Relaxed structures: Pm-3m YbIn(110) on P63/mmc BN(0001)

3 cells of YbIn(110) on 11 of BN(0001), with [1-11] along [5-4-10]; the film is strained by +3.5% and −2.9% in the plane and +0.6% along its normal. The learned potential PET-MAD placed the film on the substrate, for up to three pairs of terminations. DFT then relaxed up to 6 Å on each side of the interface, with the rest of the substrate held and the rest of the film rigid, and the same atoms of each slab alone.

The interface (66 B, 15 In, 66 N and 15 Yb atoms), relaxed in r2SCAN+rVV10:
162
Lattice="-1.2511 6.5011 0 -8.758 -2.1671 0 0 0 44.8" pbc="T T F"
N -7.49 -1.444 6.831
B -8.741 -0.722 6.832
B -6.239 -0.722 6.832
B -3.737 -0.722 6.832
N -8.742 0.723 6.831
N -6.239 0.723 6.831
N -3.737 0.723 6.831
N -1.235 0.723 6.831
B -7.49 1.445 6.832
B -4.988 1.445 6.832
B -2.486 1.445 6.832
N -7.49 2.89 6.831
N -4.988 2.89 6.831
N -2.486 2.89 6.831
B -8.741 3.612 6.832
B -6.239 3.612 6.832
B -3.737 3.612 6.832
B -1.234 3.612 6.832
N -6.239 5.057 6.831
N -3.737 5.057 6.831
N -1.235 5.057 6.831
B -2.486 5.779 6.832
B -7.516 -1.454 10.155
N -8.768 -0.731 10.155
N -6.265 -0.731 10.155
N -3.763 -0.732 10.155
B -8.768 0.713 10.155
B -6.265 0.713 10.155
B -3.763 0.713 10.155
B -1.261 0.713 10.155
N -7.517 1.436 10.155
N -5.014 1.436 10.155
N -2.512 1.436 10.155
B -7.516 2.88 10.155
B -5.014 2.88 10.155
B -2.512 2.88 10.155
N -8.768 3.603 10.155
N -6.266 3.603 10.155
N -3.763 3.603 10.155
N -1.261 3.603 10.155
B -6.265 5.047 10.155
B -3.763 5.047 10.155
B -1.261 5.047 10.155
N -2.512 5.77 10.155
N -7.507 -1.445 13.523
B -8.758 -0.722 13.523
B -6.256 -0.722 13.523
B -3.753 -0.722 13.523
N -8.758 0.722 13.523
N -6.256 0.722 13.523
N -3.753 0.722 13.523
N -1.251 0.722 13.523
B -7.507 1.445 13.523
B -5.005 1.445 13.523
B -2.502 1.445 13.523
N -7.507 2.889 13.523
N -5.005 2.889 13.523
N -2.502 2.889 13.523
B -8.758 3.612 13.523
B -6.256 3.612 13.523
B -3.753 3.612 13.523
B -1.251 3.612 13.523
N -6.256 5.056 13.523
N -3.753 5.056 13.523
N -1.251 5.056 13.523
B -2.502 5.779 13.523
B -7.507 -1.445 16.759
N -8.758 -0.722 16.759
N -6.256 -0.722 16.759
N -3.753 -0.722 16.759
B -8.758 0.722 16.759
B -6.256 0.722 16.759
B -3.753 0.722 16.759
B -1.251 0.722 16.759
N -7.507 1.445 16.759
N -5.005 1.445 16.759
N -2.502 1.445 16.759
B -7.507 2.889 16.759
B -5.005 2.889 16.759
B -2.502 2.889 16.759
N -8.758 3.612 16.759
N -6.256 3.612 16.759
N -3.753 3.612 16.759
N -1.251 3.612 16.759
B -6.256 5.056 16.759
B -3.753 5.056 16.759
B -1.251 5.056 16.759
N -2.502 5.779 16.759
N -7.504 -1.441 20.056
B -8.755 -0.719 20.056
B -6.253 -0.719 20.055
B -3.751 -0.718 20.055
N -8.755 0.726 20.058
N -6.253 0.726 20.057
N -3.751 0.726 20.054
N -1.249 0.726 20.054
B -7.504 1.449 20.056
B -5.002 1.449 20.056
B -2.5 1.449 20.056
N -7.503 2.893 20.054
N -5.001 2.893 20.055
N -2.499 2.893 20.056
B -8.755 3.615 20.056
B -6.252 3.615 20.056
B -3.75 3.615 20.055
B -1.248 3.616 20.056
N -6.253 5.061 20.057
N -3.75 5.06 20.057
N -1.248 5.061 20.055
B -2.499 5.783 20.055
N -3.757 -0.719 23.344
B -8.759 0.725 23.339
B -3.755 0.729 23.337
B -1.256 0.727 23.342
N -7.51 1.448 23.34
N -5.007 1.448 23.335
N -2.505 1.448 23.302
B -7.51 2.895 23.328
N -8.76 3.616 23.316
N -6.259 3.615 23.31
B -6.256 5.055 23.346
N -2.505 5.782 23.348
B -7.512 -1.445 23.376
N -8.761 -0.718 23.355
N -6.256 -0.719 23.408
B -6.257 0.73 23.364
B -5.011 2.891 23.362
B -2.503 2.888 23.366
N -3.756 3.616 23.407
N -1.253 3.615 23.364
B -3.755 5.063 23.355
B -1.251 5.063 23.353
Yb -5.52 -0.748 26.847
Yb -3.436 4.309 26.817
Yb -8.858 0.656 26.893
In -2.818 1.103 27.018
In -6.15 2.544 27.032
In -9.45 3.956 27.029
In -7.408 -0.599 29.543
In -2.019 3.041 29.529
In -5.337 4.475 29.526
Yb -1.376 -0.181 29.652
Yb -4.716 1.248 29.67
Yb -8.048 2.678 29.679
Yb -5.634 -1.013 32.28
Yb -8.97 0.432 32.28
In -2.923 0.793 32.28
In -6.26 2.238 32.28
In -9.596 3.683 32.28
Yb -3.549 4.044 32.28
Yb -1.251 0.077 34.977
Yb -4.588 1.522 34.977
Yb -7.924 2.967 34.977
In -7.297 -0.279 35.109
In -1.875 3.333 35.109
In -5.212 4.778 35.109
In -2.924 0.793 37.738
In -6.261 2.237 37.738
In -9.597 3.682 37.738
Yb -5.633 -1.015 37.873
Yb -8.969 0.43 37.873
Yb -3.547 4.042 37.873

The strained slab of Pm-3m YbIn(110) alone (15 In and 15 Yb atoms), relaxed in r2SCAN+rVV10:
30
Lattice="-1.2511 6.5011 0 -8.758 -2.1671 0 0 0 25.6" pbc="T T F"
Yb -5.778 -1.34 7.43
Yb -9.115 0.108 7.438
Yb -3.694 3.72 7.437
In -3.074 0.427 7.525
In -6.405 1.868 7.522
In -9.749 3.318 7.524
In -7.23 -0.121 10.091
In -1.812 3.494 10.094
In -5.149 4.94 10.092
Yb -1.187 0.218 10.204
Yb -4.523 1.664 10.204
Yb -7.858 3.103 10.201
Yb -5.66 -1.071 12.832
Yb -8.996 0.373 12.832
In -2.949 0.735 12.832
In -6.285 2.179 12.832
In -9.622 3.624 12.832
Yb -3.575 3.985 12.832
Yb -1.277 0.019 15.53
Yb -4.614 1.463 15.53
Yb -7.95 2.908 15.53
In -7.323 -0.337 15.662
In -1.901 3.275 15.662
In -5.237 4.719 15.662
In -2.95 0.734 18.29
In -6.287 2.179 18.29
In -9.623 3.624 18.29
Yb -5.658 -1.073 18.425
Yb -8.995 0.372 18.425
Yb -3.573 3.983 18.425
